Relaxed surfaces of Ta5CrWC5 (Cmmm)

Miller indices refer to the conventional cell with roughly a = 4.5 Å, b = 28.3 Å, c = 4.5 Å. A slab's termination, or an adsorbate's site, needn't be the most stable one. Unless it was free, the lattice is the bulk crystal's, which may come from another functional.

A (010) slab (20 C, 4 Cr, 20 Ta and 4 W atoms), relaxed in RPBE with the first 24 atoms held:
48
Lattice="4.4873 0 0 0 4.499 0 0 0 41.109" pbc="T T F"
C 0 0 6.153
C 2.244 2.25 6.158
Ta 2.244 0 6.319
Ta 0 2.25 6.346
C 2.244 0 8.345
C 0 2.25 8.412
Ta 0 0 8.498
Ta 2.244 2.25 8.494
W 2.244 0 10.435
Cr 0 2.25 10.42
Cr 0 0 11.721
W 2.244 2.25 11.705
C 0 0 13.692
Ta 2.244 0 13.719
Ta 0 2.25 13.726
C 2.244 2.25 13.771
Ta 0 0 15.914
C 2.244 0 15.939
C 0 2.25 15.94
Ta 2.244 2.25 15.936
C 0 0 18.183
Ta 2.244 0 18.183
Ta 0 2.25 18.183
C 2.244 2.25 18.183
Ta 0 0 20.442
C 2.244 0 20.428
C 0 2.25 20.426
Ta 2.244 2.25 20.424
Ta 2.244 0 22.643
Ta 0 2.25 22.637
C 2.244 2.25 22.593
C 0 0 22.672
Cr 0 0 24.656
W 2.244 2.25 24.663
W 2.244 0 25.915
Cr 0 2.25 25.922
Ta 0 0 27.948
C 0 2.25 27.887
Ta 2.244 2.25 27.944
C 2.244 0 27.97
Ta 2.244 0 30.115
Ta 0 2.25 30.1
C 0 0 30.164
C 2.244 2.25 30.165
Ta 0 0 32.26
Ta 2.244 2.25 32.259
C 2.244 0 32.475
C 0 2.25 32.452

A (010) slab (20 C, 4 Cr, 20 Ta and 4 W atoms), relaxed in RPBE with the first 24 atoms held:
48
Lattice="4.4873 0 0 0 4.499 0 0 0 41.109" pbc="T T F"
C 2.244 0 6.117
C 0 2.25 6.14
Ta 0 0 6.331
Ta 2.244 2.25 6.332
C 0 0 8.431
C 2.244 2.25 8.43
Ta 2.244 0 8.475
Ta 0 2.25 8.492
C 2.244 0 10.612
Ta 0 0 10.657
C 0 2.25 10.691
Ta 2.244 2.25 10.664
W 2.244 0 12.678
Cr 0 2.25 12.662
W 2.244 2.25 13.948
Cr 0 0 13.963
C 0 0 15.935
Ta 2.244 0 15.962
Ta 0 2.25 15.969
C 2.244 2.25 16.014
Ta 0 0 18.157
C 2.244 0 18.182
C 0 2.25 18.183
Ta 2.244 2.25 18.179
C 0 0 20.426
Ta 2.244 0 20.419
Ta 0 2.25 20.42
C 2.244 2.25 20.426
Ta 0 0 22.692
C 2.244 0 22.667
C 0 2.25 22.666
Ta 2.244 2.25 22.67
C 2.244 2.25 24.833
C 0 0 24.91
Ta 2.244 0 24.889
Ta 0 2.25 24.882
Cr 0 0 26.88
W 2.244 2.25 26.897
W 2.244 0 28.192
Cr 0 2.25 28.204
Ta 0 0 30.122
Ta 2.244 2.25 30.126
C 0 2.25 30.211
C 2.244 0 30.279
Ta 2.244 0 32.304
Ta 0 2.25 32.276
C 0 0 32.468
C 2.244 2.25 32.463

A (010) slab with H added as an adsorbate (40 C, 8 Cr, 1 H, 40 Ta and 8 W atoms), relaxed in RPBE with the first 48 atoms held:
97
Lattice="4.4873 4.499 0 -4.4873 4.499 0 0 0 41.109" pbc="T T F"
C 0 0 6.153
C -2.244 2.25 6.158
C 2.244 2.25 6.158
C 0 4.499 6.153
Ta 0 2.25 6.346
Ta -2.244 4.499 6.319
Ta 2.244 4.499 6.319
Ta 0 6.749 6.346
C -2.244 4.499 8.345
C 2.244 4.499 8.345
C 0 2.25 8.412
C 0 6.749 8.412
Ta 0 0 8.498
Ta -2.244 2.25 8.494
Ta 2.244 2.25 8.494
Ta 0 4.499 8.498
Cr 0 2.25 10.42
W -2.244 4.499 10.435
W 2.244 4.499 10.435
Cr 0 6.749 10.42
Cr 0 0 11.721
W -2.244 2.25 11.705
W 2.244 2.25 11.705
Cr 0 4.499 11.721
C 0 0 13.692
Ta 0 2.25 13.726
Ta -2.244 4.499 13.719
C 0 4.499 13.692
Ta 2.244 4.499 13.719
Ta 0 6.749 13.726
C -2.244 2.25 13.771
C 2.244 2.25 13.771
Ta 0 0 15.914
Ta -2.244 2.25 15.936
C 0 2.25 15.94
Ta 2.244 2.25 15.936
C -2.244 4.499 15.939
Ta 0 4.499 15.914
C 2.244 4.499 15.939
C 0 6.749 15.94
C 0 0 18.183
C -2.244 2.25 18.183
Ta 0 2.25 18.183
C 2.244 2.25 18.183
Ta -2.244 4.499 18.183
C 0 4.499 18.183
Ta 2.244 4.499 18.183
Ta 0 6.749 18.183
Ta -2.244 2.25 20.43
C 0 2.25 20.432
Ta 2.244 2.25 20.425
C -2.244 4.499 20.433
C 2.244 4.499 20.433
C 0 6.749 20.432
Ta 0 0 20.45
Ta 0 4.499 20.45
C -2.244 2.25 22.592
Ta 0.001 2.25 22.648
C 2.244 2.25 22.599
Ta -0.001 6.749 22.648
C 0 0 22.679
Ta -2.244 4.5 22.658
C 0 4.499 22.679
Ta 2.244 4.498 22.658
Cr 0 0 24.654
W -2.244 2.25 24.66
W 2.244 2.25 24.673
Cr 0 4.499 24.654
W -2.244 4.492 25.935
W 2.244 4.506 25.935
Cr -0.008 2.25 25.956
Cr 0.008 6.749 25.956
C 0.002 2.25 27.908
Ta 2.244 2.25 27.924
C -0.002 6.749 27.908
Ta 0 0 27.974
Ta -2.244 2.25 27.974
C -2.244 4.5 27.992
Ta 0 4.499 27.974
C 2.244 4.498 27.992
Ta 0.075 2.25 30.121
Ta 2.244 4.414 30.139
Ta -2.244 4.584 30.139
Ta -0.075 6.749 30.121
C 0 0 30.192
C -2.244 2.25 30.183
C 2.244 2.25 30.165
C 0 4.499 30.192
Ta -2.244 2.25 32.233
Ta 0 0 32.289
Ta 0 4.499 32.289
C -0.012 2.25 32.458
Ta 2.244 2.25 32.51
C -2.244 4.485 32.472
C 2.244 4.513 32.472
C 0.012 6.749 32.458
H 2.244 2.25 34.323

A (010) slab with H added as an adsorbate (40 C, 8 Cr, 1 H, 40 Ta and 8 W atoms), relaxed in RPBE with the first 48 atoms held:
97
Lattice="4.4873 4.499 0 -4.4873 4.499 0 0 0 41.109" pbc="T T F"
C 0 2.25 6.14
C -2.244 4.499 6.117
C 2.244 4.499 6.117
C 0 6.749 6.14
Ta 0 0 6.331
Ta -2.244 2.25 6.332
Ta 2.244 2.25 6.332
Ta 0 4.499 6.331
C 0 0 8.431
C -2.244 2.25 8.43
C 2.244 2.25 8.43
C 0 4.499 8.431
Ta 0 2.25 8.492
Ta -2.244 4.499 8.475
Ta 2.244 4.499 8.475
Ta 0 6.749 8.492
C -2.244 4.499 10.612
C 2.244 4.499 10.612
Ta 0 0 10.657
Ta -2.244 2.25 10.664
C 0 2.25 10.691
Ta 2.244 2.25 10.664
Ta 0 4.499 10.657
C 0 6.749 10.691
Cr 0 2.25 12.662
W -2.244 4.499 12.678
W 2.244 4.499 12.678
Cr 0 6.749 12.662
W -2.244 2.25 13.948
W 2.244 2.25 13.948
Cr 0 0 13.963
Cr 0 4.499 13.963
C 0 0 15.935
C 0 4.499 15.935
C -2.244 2.25 16.014
Ta 0 2.25 15.969
C 2.244 2.25 16.014
Ta -2.244 4.499 15.962
Ta 2.244 4.499 15.962
Ta 0 6.749 15.969
Ta 0 0 18.157
Ta -2.244 2.25 18.179
C 0 2.25 18.183
Ta 2.244 2.25 18.179
C -2.244 4.499 18.182
Ta 0 4.499 18.157
C 2.244 4.499 18.182
C 0 6.749 18.183
C 0 0 20.432
C -2.244 2.25 20.432
Ta 0 2.25 20.424
C 2.244 2.25 20.432
Ta -2.244 4.499 20.423
C 0 4.499 20.432
Ta 2.244 4.499 20.423
Ta 0 6.749 20.428
Ta 0 0.002 22.706
Ta -2.241 2.25 22.68
C 0 2.25 22.677
Ta 2.241 2.25 22.68
C -2.244 4.499 22.677
Ta 0 4.497 22.706
C 2.244 4.499 22.677
C 0 6.749 22.675
C -2.244 2.25 24.844
C 2.244 2.25 24.844
C 0 0 24.925
Ta 0 2.25 24.902
Ta -2.244 4.499 24.906
C 0 4.499 24.925
Ta 2.244 4.499 24.906
Ta 0 6.749 24.894
Cr 0 0.002 26.891
Cr 0 4.497 26.891
W -2.237 6.749 26.915
W 2.237 6.749 26.915
Cr 0 2.25 28.17
W -2.244 4.499 28.211
W 2.244 4.499 28.211
Cr 0 6.749 28.226
Ta 0 0.032 30.161
Ta -2.209 2.25 30.163
C 0 2.25 30.195
Ta 2.209 2.25 30.163
Ta 0 4.467 30.161
C 0 6.749 30.218
C -2.244 4.499 30.304
C 2.244 4.499 30.304
Ta -2.244 4.499 32.34
Ta 2.244 4.499 32.34
Ta 0 6.749 32.278
Ta 0 2.25 32.475
C 0 4.51 32.467
C -2.233 6.749 32.465
C 2.233 6.749 32.465
C 0 8.987 32.467
H 0 2.25 34.3

A (010) slab with S added as an adsorbate (40 C, 8 Cr, 1 S, 40 Ta and 8 W atoms), relaxed in RPBE with the first 48 atoms held:
97
Lattice="4.4873 4.499 0 -4.4873 4.499 0 0 0 41.109" pbc="T T F"
C 0 0 6.153
C -2.244 2.25 6.158
C 2.244 2.25 6.158
C 0 4.499 6.153
Ta 0 2.25 6.346
Ta -2.244 4.499 6.319
Ta 2.244 4.499 6.319
Ta 0 6.749 6.346
C -2.244 4.499 8.345
C 2.244 4.499 8.345
C 0 2.25 8.412
C 0 6.749 8.412
Ta 0 0 8.498
Ta -2.244 2.25 8.494
Ta 2.244 2.25 8.494
Ta 0 4.499 8.498
Cr 0 2.25 10.42
W -2.244 4.499 10.435
W 2.244 4.499 10.435
Cr 0 6.749 10.42
Cr 0 0 11.721
W -2.244 2.25 11.705
W 2.244 2.25 11.705
Cr 0 4.499 11.721
C 0 0 13.692
Ta 0 2.25 13.726
Ta -2.244 4.499 13.719
C 0 4.499 13.692
Ta 2.244 4.499 13.719
Ta 0 6.749 13.726
C -2.244 2.25 13.771
C 2.244 2.25 13.771
Ta 0 0 15.914
Ta -2.244 2.25 15.936
C 0 2.25 15.94
Ta 2.244 2.25 15.936
C -2.244 4.499 15.939
Ta 0 4.499 15.914
C 2.244 4.499 15.939
C 0 6.749 15.94
C 0 0 18.183
C -2.244 2.25 18.183
Ta 0 2.25 18.183
C 2.244 2.25 18.183
Ta -2.244 4.499 18.183
C 0 4.499 18.183
Ta 2.244 4.499 18.183
Ta 0 6.749 18.183
Ta -2.244 2.25 20.431
C 0.001 2.25 20.433
Ta 2.244 2.25 20.432
C -2.244 4.5 20.435
C 2.244 4.498 20.435
C -0.001 6.749 20.433
Ta 0 0 20.454
Ta 0 4.499 20.454
C -2.244 2.25 22.595
C 2.244 2.25 22.6
C 0 0 22.681
Ta 0.003 2.25 22.652
Ta -2.244 4.502 22.662
C 0 4.499 22.681
Ta 2.244 4.497 22.662
Ta -0.003 6.749 22.652
Cr 0 0 24.654
W -2.244 2.25 24.664
W 2.244 2.25 24.674
Cr 0 4.499 24.654
W -2.244 4.49 25.946
W 2.244 4.508 25.946
Cr -0.009 2.25 25.967
Cr 0.009 6.749 25.967
C 0.003 2.25 27.923
Ta 2.244 2.25 27.898
C -0.003 6.749 27.923
Ta 0 0 27.996
Ta -2.244 2.25 27.974
C -2.244 4.504 28.007
Ta 0 4.499 27.996
C 2.244 4.494 28.007
Ta 0.081 2.25 30.129
Ta 2.244 4.401 30.149
Ta -2.244 4.597 30.149
Ta -0.081 6.749 30.129
C 0 0 30.201
C -2.244 2.25 30.192
C 2.244 2.25 30.201
C 0 4.499 30.201
Ta -2.244 2.25 32.243
Ta 0 0 32.305
Ta 0 4.499 32.305
C -0.017 2.25 32.447
C 0.017 6.749 32.447
C -2.244 4.477 32.46
C 2.244 4.521 32.46
Ta 2.244 2.25 32.874
S 2.244 2.25 35.077

A (010) slab with S added as an adsorbate (40 C, 8 Cr, 1 S, 40 Ta and 8 W atoms), relaxed in RPBE with the first 48 atoms held:
97
Lattice="4.4873 4.499 0 -4.4873 4.499 0 0 0 41.109" pbc="T T F"
C 0 0 6.153
C -2.244 2.25 6.158
C 2.244 2.25 6.158
C 0 4.499 6.153
Ta 0 2.25 6.346
Ta -2.244 4.499 6.319
Ta 2.244 4.499 6.319
Ta 0 6.749 6.346
C -2.244 4.499 8.345
C 2.244 4.499 8.345
C 0 2.25 8.412
C 0 6.749 8.412
Ta 0 0 8.498
Ta -2.244 2.25 8.494
Ta 2.244 2.25 8.494
Ta 0 4.499 8.498
Cr 0 2.25 10.42
W -2.244 4.499 10.435
W 2.244 4.499 10.435
Cr 0 6.749 10.42
Cr 0 0 11.721
W -2.244 2.25 11.705
W 2.244 2.25 11.705
Cr 0 4.499 11.721
C 0 0 13.692
Ta 0 2.25 13.726
Ta -2.244 4.499 13.719
C 0 4.499 13.692
Ta 2.244 4.499 13.719
Ta 0 6.749 13.726
C -2.244 2.25 13.771
C 2.244 2.25 13.771
Ta 0 0 15.914
Ta -2.244 2.25 15.936
C 0 2.25 15.94
Ta 2.244 2.25 15.936
C -2.244 4.499 15.939
Ta 0 4.499 15.914
C 2.244 4.499 15.939
C 0 6.749 15.94
C 0 0 18.183
C -2.244 2.25 18.183
Ta 0 2.25 18.183
C 2.244 2.25 18.183
Ta -2.244 4.499 18.183
C 0 4.499 18.183
Ta 2.244 4.499 18.183
Ta 0 6.749 18.183
C 0 2.25 20.431
Ta 2.243 2.253 20.432
C -2.245 4.5 20.432
C 2.243 4.499 20.433
C 0 6.749 20.432
Ta 2.243 6.745 20.431
Ta 0.003 4.499 20.453
Ta 4.484 4.499 20.454
Ta 0 2.249 22.647
C 2.243 2.249 22.599
C -2.244 2.251 22.6
Ta -0.001 6.75 22.647
C 0 0 22.678
Ta -2.245 4.501 22.66
C -0.001 4.499 22.678
Ta 2.243 4.497 22.651
W -2.245 2.252 24.669
Cr -4.487 4.499 24.654
Cr 0 4.498 24.651
W -2.244 6.743 24.669
W -2.243 4.497 25.946
W 2.248 4.495 25.919
Cr -0.004 2.254 25.951
Cr 0.003 6.742 25.959
C 0.004 2.244 27.909
Ta 2.24 2.258 27.927
Ta 4.48 4.502 27.932
C 0 6.747 27.912
C -2.24 4.494 28.023
Ta 0.016 4.493 27.961
C 2.25 4.491 27.999
Ta 2.248 6.729 27.955
Ta 0.022 2.226 30.116
Ta -2.25 4.503 30.145
Ta -0.027 6.775 30.119
C -2.245 2.254 30.162
C -4.483 4.497 30.189
C -0.005 4.499 30.163
Ta 2.245 4.498 30.174
C -2.243 6.741 30.19
Ta 0.068 4.479 32.254
Ta 2.261 6.676 32.254
C -0.022 2.27 32.385
Ta 2.249 2.308 32.351
Ta 4.43 4.491 32.352
C -2.205 4.459 32.539
C 0.014 6.734 32.471
C 2.255 4.486 32.584
S -2.764 5.022 34.198

A (010) slab (40 C, 8 Cr, 40 Ta and 8 W atoms), relaxed in RPBE with the first 48 atoms held:
96
Lattice="4.4873 4.499 0 -4.4873 4.499 0 0 0 41.109" pbc="T T F"
C 0 0 6.153
C -2.244 2.25 6.158
C 2.244 2.25 6.158
C 0 4.499 6.153
Ta 0 2.25 6.346
Ta -2.244 4.499 6.319
Ta 2.244 4.499 6.319
Ta 0 6.749 6.346
C -2.244 4.499 8.345
C 2.244 4.499 8.345
C 0 2.25 8.412
C 0 6.749 8.412
Ta 0 0 8.498
Ta -2.244 2.25 8.494
Ta 2.244 2.25 8.494
Ta 0 4.499 8.498
Cr 0 2.25 10.42
W -2.244 4.499 10.435
W 2.244 4.499 10.435
Cr 0 6.749 10.42
Cr 0 0 11.721
W -2.244 2.25 11.705
W 2.244 2.25 11.705
Cr 0 4.499 11.721
C 0 0 13.692
Ta 0 2.25 13.726
Ta -2.244 4.499 13.719
C 0 4.499 13.692
Ta 2.244 4.499 13.719
Ta 0 6.749 13.726
C -2.244 2.25 13.771
C 2.244 2.25 13.771
Ta 0 0 15.914
Ta -2.244 2.25 15.936
C 0 2.25 15.94
Ta 2.244 2.25 15.936
C -2.244 4.499 15.939
Ta 0 4.499 15.914
C 2.244 4.499 15.939
C 0 6.749 15.94
C 0 0 18.183
C -2.244 2.25 18.183
Ta 0 2.25 18.183
C 2.244 2.25 18.183
Ta -2.244 4.499 18.183
C 0 4.499 18.183
Ta 2.244 4.499 18.183
Ta 0 6.749 18.183
Ta -2.244 2.25 20.43
C 0 2.25 20.435
Ta 2.244 2.25 20.432
C -2.244 4.499 20.436
C 2.244 4.499 20.436
C 0 6.749 20.435
Ta 0 0 20.453
Ta 0 4.499 20.453
C -2.244 2.25 22.604
C 2.244 2.25 22.605
C 0 0 22.685
Ta 0.001 2.25 22.653
Ta -2.244 4.501 22.661
C 0 4.499 22.685
Ta 2.244 4.498 22.661
Ta -0.001 6.749 22.653
Cr 0 0 24.665
W -2.244 2.25 24.678
W 2.244 2.25 24.676
Cr 0 4.499 24.665
W -2.244 4.5 25.94
W 2.244 4.498 25.94
Cr 0.001 2.25 25.956
Cr -0.001 6.749 25.956
C 0 2.25 27.912
C 0 6.749 27.912
Ta 0 0 27.977
Ta -2.244 2.25 27.974
Ta 2.244 2.25 27.974
C -2.244 4.499 27.998
Ta 0 4.499 27.977
C 2.244 4.499 27.998
Ta -0.008 2.25 30.131
Ta 0.008 6.749 30.131
C 0 0 30.2
C -2.244 2.25 30.196
C 2.244 2.25 30.201
Ta -2.244 4.489 30.15
C 0 4.499 30.2
Ta 2.244 4.509 30.15
Ta 0 0 32.3
Ta -2.244 2.25 32.299
Ta 2.244 2.25 32.295
Ta 0 4.499 32.3
C 0 2.25 32.496
C -2.244 4.499 32.511
C 2.244 4.499 32.511
C 0 6.749 32.496
